Relaxed structures from a DFT study of flake-C13 adsorbed on Ru(10-15)

They can include metastable forms and reference structures, such as a clean host or a free molecule. Learned potentials proposed many of the starting structures, and made any amorphous part.

A slab (C13Ru100), relaxed in rev-vdW-DF2 with the first 50 atoms held:
113
Lattice="14.2115 0 0 -6.4626 11.9131 0 0 0 22.5" pbc="T T F"
Ru 7.378 0.919 6
Ru 6.086 3.301 6
Ru 4.793 5.684 6
Ru 3.501 8.067 6
Ru 2.208 10.449 6
Ru 0.273 0.148 6.134
Ru -1.02 2.53 6.134
Ru -2.312 4.913 6.134
Ru -3.605 7.296 6.134
Ru -4.897 9.678 6.134
Ru 4.793 1.058 6.804
Ru 3.501 3.441 6.804
Ru 2.208 5.824 6.804
Ru 0.916 8.206 6.804
Ru -0.377 10.589 6.804
Ru 11.899 0.287 6.937
Ru 10.607 2.67 6.937
Ru 9.314 5.053 6.937
Ru 8.022 7.435 6.937
Ru 6.729 9.818 6.937
Ru 2.208 1.198 7.607
Ru 0.916 3.581 7.607
Ru -0.377 5.963 7.607
Ru -1.669 8.346 7.607
Ru -2.962 10.729 7.607
Ru 9.314 0.427 7.741
Ru 8.022 2.81 7.741
Ru 6.729 5.192 7.741
Ru 5.437 7.575 7.741
Ru 4.144 9.957 7.741
Ru -0.377 1.338 8.411
Ru -1.669 3.72 8.411
Ru -2.962 6.103 8.411
Ru -4.254 8.485 8.411
Ru -5.547 10.868 8.411
Ru 6.729 0.567 8.544
Ru 5.437 2.949 8.544
Ru 4.144 5.332 8.544
Ru 2.852 7.714 8.544
Ru 1.559 10.097 8.544
Ru 11.25 1.477 9.214
Ru 9.957 3.86 9.214
Ru 8.665 6.242 9.214
Ru 7.372 8.625 9.214
Ru 6.08 11.008 9.214
Ru 4.144 0.706 9.348
Ru 2.852 3.089 9.348
Ru 1.559 5.471 9.348
Ru 0.267 7.854 9.348
Ru -1.026 10.237 9.348
Ru 8.674 1.616 9.983
Ru 7.377 4.009 9.983
Ru 6.069 6.387 10.045
Ru 4.792 8.768 10.029
Ru 3.493 11.137 10.045
Ru 1.561 0.846 10.125
Ru 0.283 3.227 10.122
Ru -1.011 5.618 10.119
Ru -2.309 8.005 10.123
Ru -3.609 10.376 10.125
Ru 6.05 1.742 10.707
Ru 4.758 4.155 10.819
Ru 3.498 6.518 10.813
Ru 2.2 8.911 10.813
Ru 0.907 11.256 10.819
Ru 13.168 0.984 10.941
Ru 9.295 8.117 10.942
Ru 7.994 10.504 10.944
Ru 11.903 3.363 10.954
Ru 10.601 5.761 10.954
Ru 3.422 1.908 11.623
Ru 9.306 3.507 11.642
Ru -1.704 11.359 11.623
Ru 10.565 1.115 11.721
Ru 2.186 4.284 11.651
Ru 7.988 5.866 11.722
Ru 0.919 6.667 11.678
Ru 6.705 8.289 11.74
Ru -0.391 9.03 11.65
Ru 5.434 10.63 11.741
Ru 0.854 2.022 12.346
Ru -0.365 4.427 12.328
Ru -1.658 6.814 12.328
Ru -3.014 9.144 12.346
Ru -4.319 11.537 12.34
Ru 7.939 1.244 12.403
Ru 6.664 3.596 12.402
Ru 4.104 8.398 12.484
Ru 5.482 5.958 12.662
Ru 2.815 10.877 12.662
Ru 5.282 1.323 13.149
Ru 11.362 4.622 13.116
Ru 8.702 9.357 13.099
Ru 7.419 11.726 13.099
Ru 12.547 2.188 13.17
Ru 9.967 6.941 13.171
Ru 2.942 6.191 13.258
Ru 1.621 8.62 13.257
Ru 4.227 3.771 13.359
Ru 0.298 11.016 13.36
C 10.72 1.562 13.906
C 8.448 5.75 13.907
C 9.536 0.76 13.966
C 7.13 5.194 13.966
C 10.826 2.906 14.3
C 9.632 5.106 14.301
C 8.352 1.509 14.51
C 7.113 3.793 14.509
C 7.06 0.835 14.63
C 8.365 2.994 14.592
C 5.842 3.077 14.628
C 9.628 3.68 14.566
C 5.963 1.691 14.926

A slab (C13Ru100), relaxed in rev-vdW-DF2 with the first 50 atoms held:
113
Lattice="14.2115 0 0 -6.4626 11.9131 0 0 0 22.5" pbc="T T F"
Ru 7.378 0.919 6
Ru 6.086 3.301 6
Ru 4.793 5.684 6
Ru 3.501 8.067 6
Ru 2.208 10.449 6
Ru 0.273 0.148 6.134
Ru -1.02 2.53 6.134
Ru -2.312 4.913 6.134
Ru -3.605 7.296 6.134
Ru -4.897 9.678 6.134
Ru 4.793 1.058 6.804
Ru 3.501 3.441 6.804
Ru 2.208 5.824 6.804
Ru 0.916 8.206 6.804
Ru -0.377 10.589 6.804
Ru 11.899 0.287 6.937
Ru 10.607 2.67 6.937
Ru 9.314 5.053 6.937
Ru 8.022 7.435 6.937
Ru 6.729 9.818 6.937
Ru 2.208 1.198 7.607
Ru 0.916 3.581 7.607
Ru -0.377 5.963 7.607
Ru -1.669 8.346 7.607
Ru -2.962 10.729 7.607
Ru 9.314 0.427 7.741
Ru 8.022 2.81 7.741
Ru 6.729 5.192 7.741
Ru 5.437 7.575 7.741
Ru 4.144 9.957 7.741
Ru -0.377 1.338 8.411
Ru -1.669 3.72 8.411
Ru -2.962 6.103 8.411
Ru -4.254 8.485 8.411
Ru -5.547 10.868 8.411
Ru 6.729 0.567 8.544
Ru 5.437 2.949 8.544
Ru 4.144 5.332 8.544
Ru 2.852 7.714 8.544
Ru 1.559 10.097 8.544
Ru 11.25 1.477 9.214
Ru 9.957 3.86 9.214
Ru 8.665 6.242 9.214
Ru 7.372 8.625 9.214
Ru 6.08 11.008 9.214
Ru 4.144 0.706 9.348
Ru 2.852 3.089 9.348
Ru 1.559 5.471 9.348
Ru 0.267 7.854 9.348
Ru -1.026 10.237 9.348
Ru 8.656 1.622 10.041
Ru 7.373 4.002 10.026
Ru 6.084 6.38 10.046
Ru 4.79 8.762 10.013
Ru 3.508 11.144 9.984
Ru 1.579 0.853 10.126
Ru 0.274 3.242 10.116
Ru -1.028 5.611 10.112
Ru -2.32 7.988 10.107
Ru -3.596 10.367 10.113
Ru 2.181 8.884 10.701
Ru 6.096 1.75 10.816
Ru 4.796 4.146 10.829
Ru 3.5 6.495 10.81
Ru 0.879 11.3 10.811
Ru 13.18 1.01 10.928
Ru 10.581 5.745 10.946
Ru 8.032 10.522 10.941
Ru 11.879 3.352 10.959
Ru 9.285 8.149 10.97
Ru 0.874 6.591 11.601
Ru -0.459 9.057 11.598
Ru -1.697 11.433 11.637
Ru 10.579 1.106 11.721
Ru 3.499 1.899 11.662
Ru 9.288 3.521 11.743
Ru 2.185 4.27 11.654
Ru 8.019 5.86 11.747
Ru 6.699 8.301 11.778
Ru 5.415 10.652 11.788
Ru 0.9 2.079 12.339
Ru -0.419 4.417 12.342
Ru -1.72 6.788 12.33
Ru -2.964 9.154 12.336
Ru -4.202 11.516 12.349
Ru 2.76 10.729 12.411
Ru 6.697 3.609 12.497
Ru 4.021 8.366 12.483
Ru 8.089 1.156 12.665
Ru 5.452 5.977 12.697
Ru 7.57 11.88 13.044
Ru 12.495 2.176 13.12
Ru 11.3 4.607 13.101
Ru 10.022 6.974 13.104
Ru 8.673 9.403 13.145
Ru 1.36 8.454 13.155
Ru 5.521 1.411 13.251
Ru 4.17 3.77 13.263
Ru 2.748 6.169 13.343
Ru 0.315 10.927 13.349
C 11.206 0.59 13.761
C 6.246 7.804 13.792
C 6.731 9.135 13.873
C 5.792 11.508 13.851
C 9.827 0.196 13.996
C 5.618 10.122 14.148
C 5.004 7.36 14.201
C 3.171 10.731 14.539
C 4.287 9.714 14.567
C 4.018 8.279 14.732
C 1.803 10.2 14.689
C 2.651 7.8 14.873
C 1.725 8.831 15.034
